Relaxed structures: P63/mmc Re(10-11) on Pnma TiSi(210)

7 cells of Re(10-11) on 2 of TiSi(210), with [10-1-2] along [001]; the film is strained by +1.2% and −1.1% in the plane and +0.3% along its normal. The learned potential PET-MAD placed the film on the substrate, for up to three pairs of terminations. DFT then relaxed up to 6 Å on each side of the interface, with the rest of the substrate held and the rest of the film rigid, and the same atoms of each slab alone.

The interface (Re84Si40Ti40), relaxed in r2SCAN+rVV10:
164
Lattice="-9.9762 0 0 -4.9881 -9.7399 0 0 0 36" pbc="T T F"
Si -9.239 -8.072 6.51
Si -4.251 -8.072 6.51
Si -8.221 -3.202 6.509
Si -3.233 -3.202 6.509
Ti -8.096 -5.707 6.949
Ti -3.108 -5.707 6.949
Ti -9.363 -0.839 6.947
Ti -4.375 -0.839 6.947
Si -10.641 -6.307 7.223
Si -5.653 -6.307 7.223
Si -6.817 -1.437 7.221
Si -1.829 -1.437 7.221
Ti -11.823 -8.601 7.366
Ti -6.835 -8.601 7.366
Ti -10.624 -3.73 7.368
Ti -5.636 -3.73 7.368
Si -9.316 -5.402 9.092
Si -4.328 -5.402 9.092
Si -8.144 -0.532 9.091
Si -3.156 -0.532 9.091
Ti -9.322 -7.963 9.178
Ti -4.334 -7.963 9.178
Ti -8.137 -3.093 9.178
Ti -3.149 -3.093 9.178
Ti -11.856 -5.988 9.689
Ti -6.868 -5.988 9.689
Ti -5.604 -1.117 9.689
Ti -0.616 -1.117 9.689
Si -11.721 -8.537 9.869
Si -6.733 -8.537 9.869
Si -10.726 -3.667 9.869
Si -5.738 -3.667 9.869
Si -13.192 -7.619 11.484
Si -8.204 -7.619 11.484
Si -9.254 -2.749 11.484
Si -4.266 -2.749 11.484
Ti -9.337 -5.315 11.63
Ti -4.349 -5.315 11.63
Ti -8.121 -0.445 11.63
Ti -3.133 -0.445 11.63
Ti -10.616 -8.191 12.122
Ti -5.627 -8.191 12.122
Ti -6.843 -3.321 12.122
Ti -1.855 -3.321 12.122
Si -11.76 -5.889 12.254
Si -6.746 -5.895 12.287
Si -5.712 -1.01 12.281
Si -0.712 -1.008 12.273
Si -8.204 -4.926 13.866
Si -3.251 -4.931 13.871
Si -4.23 -0.073 13.904
Si -9.226 -0.044 13.916
Ti -4.381 -2.627 14.029
Ti -13.108 -7.461 14.069
Ti -8.099 -7.486 14.102
Ti -9.327 -2.6 14.075
Ti -10.613 -5.511 14.512
Si -10.613 -8.065 14.617
Si -1.774 -3.211 14.642
Ti -6.814 -0.608 14.639
Ti -1.816 -0.618 14.567
Si -5.638 -8.044 14.73
Ti -5.67 -5.473 14.671
Si -6.814 -3.181 14.7
Si -3.172 -2.206 16.222
Ti -8.315 -4.824 16.357
Ti -3.341 -4.679 16.382
Ti -9.301 -9.719 16.48
Ti -14.238 -9.642 16.476
Si -8.142 -2.221 16.488
Ti -11.865 -7.59 16.643
Si -9.288 -7.186 16.642
Si -4.319 -7.026 16.728
Ti -6.8 -7.763 16.919
Ti -10.532 -2.867 16.897
Ti -5.616 -2.66 16.93
Si -10.924 -5.338 16.962
Si -1.717 -0.576 17.176
Si -6.7 -0.195 17.297
Si -6.046 -5.243 17.357
Re -12.749 -5.605 18.69
Re -7.879 -3.769 18.695
Re -3.039 -2.284 18.657
Re -8.029 -6.518 18.839
Re -8.105 -9.281 18.917
Re -13.112 -8.23 18.854
Re -10.368 -7.969 18.933
Re -8.175 -1.254 18.875
Re -5.405 -9.451 19.101
Re -5.272 -6.723 19.187
Re -10.207 -5.084 19.224
Re -5.048 -3.933 19.175
Re -5.339 -1.078 19.191
Re -10.441 -2.497 19.424
Re -11.855 -9.44 20.845
Re -2.038 -3.938 20.84
Re -6.875 -7.98 20.888
Re -11.83 -6.69 20.907
Re -6.872 -5.198 20.88
Re -6.831 -2.494 20.897
Re -1.954 -1.029 20.914
Re -9.25 -9.388 21.241
Re -9.206 -6.647 21.206
Re -4.224 -5.313 21.243
Re -4.186 -2.42 21.247
Re -4.223 -8.076 21.282
Re -9.163 -3.867 21.304
Re -9.173 -1.063 21.277
Re -5.824 -9.428 23.026
Re -10.802 -8.039 23.02
Re -5.801 -6.645 23.02
Re -10.777 -5.23 22.999
Re -5.765 -3.877 23.009
Re -10.787 -2.484 22.989
Re -5.802 -1.081 23.013
Re -8.101 -8.03 23.334
Re -13.078 -6.647 23.343
Re -8.09 -5.268 23.342
Re -13.069 -9.43 23.35
Re -3.103 -3.853 23.361
Re -8.093 -2.471 23.364
Re -3.127 -1.071 23.36
Re -9.659 -9.43 25.092
Re -4.671 -8.038 25.092
Re -9.659 -6.647 25.092
Re -4.671 -5.255 25.092
Re -9.659 -3.864 25.092
Re -4.671 -2.473 25.092
Re -9.659 -1.081 25.092
Re -6.976 -9.428 25.451
Re -11.964 -8.037 25.451
Re -6.976 -6.645 25.451
Re -11.964 -5.254 25.451
Re -6.976 -3.863 25.451
Re -1.988 -2.471 25.451
Re -6.976 -1.08 25.451
Re -13.559 -9.428 27.261
Re -8.571 -8.037 27.261
Re -3.583 -6.646 27.261
Re -8.571 -5.254 27.261
Re -3.583 -3.863 27.261
Re -8.571 -2.471 27.261
Re -3.583 -1.08 27.261
Re -10.87 -9.427 27.57
Re -5.881 -8.035 27.57
Re -10.87 -6.644 27.57
Re -5.881 -5.252 27.57
Re -10.87 -3.861 27.57
Re -5.881 -2.469 27.57
Re -0.893 -1.078 27.57
Re -7.427 -9.427 29.272
Re -12.415 -8.035 29.272
Re -7.427 -6.644 29.272
Re -12.415 -5.253 29.272
Re -7.427 -3.861 29.272
Re -2.439 -2.47 29.272
Re -7.427 -1.078 29.272
Re -14.729 -9.433 29.558
Re -9.741 -8.041 29.558
Re -4.753 -6.65 29.558
Re -9.741 -5.259 29.558
Re -4.753 -3.867 29.558
Re -9.741 -2.476 29.558
Re -4.753 -1.084 29.558

The strained slab of P63/mmc Re(10-11) alone (Re84), relaxed in r2SCAN+rVV10:
84
Lattice="-9.9762 0 0 -4.9881 -9.7399 0 0 0 24" pbc="T T F"
Re -7.87 -9.522 6.64
Re -12.865 -7.977 6.648
Re -8.213 -6.583 6.649
Re -2.95 -5.385 6.646
Re -7.833 -3.852 6.628
Re -3.104 -2.398 6.664
Re -8.243 -1.098 6.653
Re -5.33 -9.342 6.91
Re -10.31 -8.059 6.907
Re -10.302 -5.156 6.936
Re -5.325 -3.861 6.901
Re -10.31 -2.52 6.934
Re -5.191 -6.638 6.973
Re -5.219 -1.01 6.963
Re -11.838 -9.433 8.689
Re -6.841 -7.994 8.674
Re -11.819 -6.629 8.725
Re -6.841 -5.254 8.67
Re -11.838 -3.845 8.72
Re -6.833 -2.434 8.665
Re -1.848 -1.077 8.7
Re -9.111 -9.419 8.974
Re -4.123 -8.019 8.982
Re -9.13 -6.627 8.978
Re -4.125 -5.251 8.974
Re -9.113 -3.845 8.972
Re -4.131 -2.453 8.982
Re -9.133 -1.071 8.982
Re -5.757 -9.393 10.789
Re -10.731 -8.04 10.795
Re -5.724 -6.624 10.785
Re -10.725 -5.223 10.8
Re -5.762 -3.849 10.783
Re -10.728 -2.461 10.801
Re -5.737 -1.057 10.792
Re -13.026 -9.42 11.119
Re -8.033 -8.004 11.117
Re -13.016 -6.625 11.126
Re -8.037 -5.243 11.117
Re -3.05 -3.844 11.12
Re -8.035 -2.443 11.117
Re -3.048 -1.067 11.124
Re -9.598 -9.416 12.864
Re -4.61 -8.024 12.864
Re -9.598 -6.633 12.864
Re -4.61 -5.242 12.864
Re -9.598 -3.85 12.864
Re -4.61 -2.459 12.864
Re -9.598 -1.067 12.864
Re -6.914 -9.414 13.223
Re -11.902 -8.023 13.223
Re -6.914 -6.631 13.223
Re -11.902 -5.24 13.223
Re -6.914 -3.849 13.223
Re -1.926 -2.457 13.223
Re -6.914 -1.066 13.223
Re -13.497 -9.415 15.033
Re -8.509 -8.023 15.033
Re -3.521 -6.632 15.033
Re -8.509 -5.24 15.033
Re -3.521 -3.849 15.033
Re -8.509 -2.457 15.033
Re -3.521 -1.066 15.033
Re -10.808 -9.413 15.342
Re -5.82 -8.021 15.342
Re -10.808 -6.63 15.342
Re -5.82 -5.238 15.342
Re -10.808 -3.847 15.342
Re -5.82 -2.455 15.342
Re -0.832 -1.064 15.342
Re -7.365 -9.413 17.044
Re -12.354 -8.021 17.044
Re -7.365 -6.63 17.044
Re -12.354 -5.239 17.044
Re -7.365 -3.847 17.044
Re -2.377 -2.456 17.044
Re -7.365 -1.064 17.044
Re -14.668 -9.419 17.33
Re -9.68 -8.027 17.33
Re -4.692 -6.636 17.33
Re -9.68 -5.245 17.33
Re -4.692 -3.853 17.33
Re -9.68 -2.462 17.33
Re -4.692 -1.07 17.33
